Relaxed surfaces of VAlO3 (R-3)

Miller indices refer to the conventional cell with roughly a = 4.9 Å, c = 13.5 Å. A slab's termination, or an adsorbate's site, needn't be the most stable one. Unless it was free, the lattice is the bulk crystal's, which may come from another functional.

A (01-12) slab (12 Al, 36 O and 12 V atoms), relaxed in r2SCAN:
60
Lattice="5.3465 0 0 -0.0203 9.7296 0 0 0 23.9526" pbc="T T F"
O 3.434 4.121 7.345
O 3.424 8.985 7.345
O 0.855 3.305 7.398
O 0.845 8.17 7.398
V 4.426 2.613 7.702
V 4.416 7.477 7.702
Al 1.74 4.782 7.873
Al 1.73 9.647 7.873
O 0.301 0.977 8.273
O 2.804 1.485 8.314
O 0.291 5.842 8.273
O 2.794 6.35 8.314
V 4.059 0.006 9.118
Al 1.351 2.411 9.071
V 4.049 4.871 9.118
Al 1.34 7.276 9.071
O 2.14 4.049 9.533
O 2.13 8.914 9.533
O 4.892 3.124 9.557
O 4.882 7.988 9.557
O 1.268 1.702 10.803
O 1.258 6.567 10.803
O 4.019 0.798 10.92
O 4.009 5.662 10.92
Al 4.829 2.416 11.267
V 2.14 4.842 11.312
Al 4.818 7.281 11.267
V 2.13 9.707 11.312
O 3.402 3.352 11.966
O 0.533 3.897 11.986
O 3.392 8.217 11.966
O 0.523 8.762 11.986
V 1.795 2.407 12.641
V 1.785 7.272 12.641
Al 4.453 4.834 12.686
Al 4.443 9.698 12.686
O 5.273 1.587 13.032
O 5.263 6.452 13.032
O 2.677 0.682 13.15
O 2.667 5.547 13.15
O 1.795 3.201 14.419
O 4.389 4.126 14.395
O 1.785 8.065 14.419
O 4.379 8.991 14.395
V 5.233 2.379 14.834
V 5.223 7.243 14.834
Al 2.585 4.838 14.882
Al 2.574 9.703 14.882
O 1.141 0.9 15.638
O 1.131 5.764 15.638
O 3.644 1.408 15.68
O 3.634 6.273 15.68
Al 2.195 2.467 16.079
Al 2.185 7.332 16.079
V 4.856 4.637 16.251
V 4.846 9.502 16.251
O 0.501 3.129 16.608
O 3.08 3.944 16.554
O 0.491 7.994 16.608
O 3.07 8.809 16.554

A (0001) slab (12 Al, 36 O and 12 V atoms), relaxed in r2SCAN:
60
Lattice="4.8586 0 0 0.0099 8.4354 0 0 0 27.6691" pbc="T T F"
V 2.406 4.194 7.751
V 4.841 8.412 7.75
O 3.881 1.447 8.237
O 1.52 2.682 8.229
O 4.12 4.211 8.236
O 1.457 5.665 8.237
O 3.954 6.9 8.229
O 1.695 8.429 8.236
Al 4.801 2.757 9.149
Al 2.376 6.975 9.148
Al 2.359 1.388 9.395
Al 4.793 5.605 9.395
O 0.747 1.51 10.355
O 3.288 2.734 10.372
O 0.631 4.132 10.389
O 3.181 5.728 10.355
O 0.863 6.952 10.372
O 3.065 8.35 10.388
V 2.338 4.182 11.354
V 4.772 8.4 11.354
V 4.776 2.791 11.79
V 2.352 7.009 11.79
O 3.945 1.256 12.745
O 1.521 5.473 12.745
O 1.357 0.045 12.765
O 1.6 2.876 12.776
O 3.791 4.263 12.766
O 4.034 7.093 12.776
Al 2.311 1.385 13.611
Al 4.746 5.603 13.611
Al 2.314 4.208 14.059
Al 4.748 8.425 14.058
O 3.104 0.12 14.924
O 0.835 1.33 14.904
O 3.026 2.717 14.893
O 0.68 4.337 14.925
O 3.269 5.548 14.904
O 0.601 6.935 14.893
V 4.708 2.802 15.879
V 2.283 7.02 15.879
V 2.288 1.411 16.315
V 4.722 5.629 16.315
O 3.994 1.461 17.28
O 1.338 2.859 17.297
O 3.878 4.083 17.314
O 1.57 5.679 17.281
O 3.772 7.076 17.297
O 1.454 8.3 17.314
Al 2.266 4.206 18.274
Al 4.701 8.423 18.274
Al 4.683 2.836 18.521
Al 2.259 7.053 18.521
O 0.506 1.382 19.433
O 3.105 2.911 19.44
O 0.745 4.146 19.432
O 2.941 5.6 19.433
O 0.681 7.128 19.44
O 3.179 8.364 19.432
V 2.219 1.399 19.918
V 4.653 5.617 19.919

A (10-14) slab (16 Al, 48 O and 16 V atoms), relaxed in r2SCAN:
80
Lattice="8.7104 0 0 3.2886 8.0909 0 0 0 25.2234" pbc="T T F"
O 6.003 0.109 7.367
O 3.292 4.155 7.367
O 1.45 1.836 8.118
O 5.59 2.894 8.147
O 7.45 5.882 8.118
O 2.879 6.939 8.147
V 3.493 2.411 8.304
V 9.493 6.457 8.304
Al 0.425 0.356 8.613
Al 6.424 4.401 8.613
V 5.962 1.093 8.729
V 3.252 5.139 8.729
O 3.99 0.584 9.058
O 7.893 1.532 9.093
Al 9.17 3.01 9.101
O 9.989 4.63 9.058
O 5.182 5.578 9.093
Al 6.459 7.055 9.101
O 7.558 3.853 9.871
O 4.847 7.898 9.871
O 3.435 3.482 9.983
O 9.434 7.528 9.983
O 5.616 1.805 10.76
O 9.647 2.677 10.811
O 2.905 5.851 10.76
O 6.936 6.723 10.811
Al 4.662 0.188 11.005
Al 1.951 4.233 11.005
V 7.59 2.17 11.079
V 4.879 6.215 11.079
Al 4.394 2.943 11.509
Al 10.394 6.989 11.509
V 1.426 0.885 11.622
V 7.425 4.93 11.622
O 3.373 1.281 11.747
O 9.372 5.326 11.747
O 8.137 0.398 11.777
O 5.426 4.444 11.777
O 2.902 3.706 12.487
O 8.902 7.751 12.487
O 7.494 3.19 12.736
O 4.783 7.236 12.736
O 4.97 2.452 13.447
O 10.97 6.498 13.447
O 1.024 1.57 13.476
O 7.024 5.615 13.476
V 2.971 1.966 13.602
V 8.97 6.011 13.602
Al 6.002 3.953 13.715
Al 3.291 7.998 13.715
V 5.517 0.681 14.144
V 2.806 4.726 14.144
Al 8.445 2.663 14.218
Al 5.734 6.708 14.218
O 3.46 0.173 14.412
O 9.459 4.219 14.412
O 7.491 1.045 14.463
O 4.78 5.091 14.463
O 6.961 3.414 15.24
O 4.251 7.459 15.24
O 2.839 3.043 15.352
O 8.838 7.089 15.352
O 5.214 1.318 16.131
Al 9.937 3.886 16.122
O 2.503 5.364 16.131
Al 7.226 7.932 16.122
O 9.117 2.266 16.165
O 6.406 6.312 16.165
V 7.145 1.757 16.494
V 4.434 5.803 16.494
Al 3.972 2.495 16.611
Al 9.971 6.541 16.61
V 0.904 0.439 16.919
V 6.903 4.485 16.919
O 2.947 1.014 17.105
O 4.806 4.003 17.076
O 8.946 5.06 17.105
O 10.806 8.048 17.076
O 7.104 2.741 17.857
O 4.393 6.787 17.857

A (2-1-13) slab (12 Al, 36 O and 12 V atoms), relaxed in r2SCAN:
60
Lattice="5.3012 0 0 2.2424 8.132 0 0 0 27.2481" pbc="T T F"
V 4.539 5.834 7.696
O 6.316 5.452 7.955
O 4.983 0.237 8.073
O 5.68 2.685 8.155
Al 1.316 1.082 8.32
O 2.748 2.191 8.291
O 4.464 7.61 8.366
Al 1.773 3.798 8.497
O 3.428 4.669 8.468
V 6.365 7.087 9.078
V 4.319 1.806 9.25
O 0.965 1.108 10.141
O 1.81 3.999 10.28
Al 3.589 4.837 10.345
O 2.567 6.511 10.254
O 5.056 5.998 10.431
O 3.55 0.336 10.503
Al 4.008 7.619 10.531
O 4.392 3.23 10.727
V 0.92 2.615 11.406
V 6.608 5.481 11.591
O 3.166 4.916 12.217
O 4.062 7.754 12.342
Al 3.577 0.456 12.401
O 2.503 2.128 12.44
O 4.982 1.602 12.678
Al 3.944 3.295 12.659
O 5.735 4.074 12.751
O 6.612 6.989 12.866
V 3.152 6.441 13.54
V 1.272 1.082 13.708
O 3.113 0.535 14.382
O 3.991 3.449 14.497
Al 5.782 4.228 14.588
O 4.744 5.922 14.569
O 1.921 5.395 14.807
Al 6.148 7.068 14.847
O 2.605 7.902 14.905
O 1.259 2.608 15.031
V 3.118 2.043 15.657
V 3.505 4.909 15.841
O 5.334 4.293 16.521
O 6.176 7.188 16.745
Al 2.659 8.036 16.717
O 4.669 1.525 16.816
Al 0.835 2.686 16.903
O 1.857 1.013 16.994
O 2.614 3.525 16.968
O 3.46 6.415 17.107
V 5.407 5.718 17.998
V 3.361 0.437 18.17
O 0.997 2.854 18.779
Al 2.651 3.725 18.75
Al 3.108 6.442 18.928
O 7.504 8.046 18.882
O 1.676 5.333 18.957
O 4.045 4.838 19.093
O 4.743 7.287 19.175
O 3.41 2.072 19.293
V 5.187 1.689 19.552
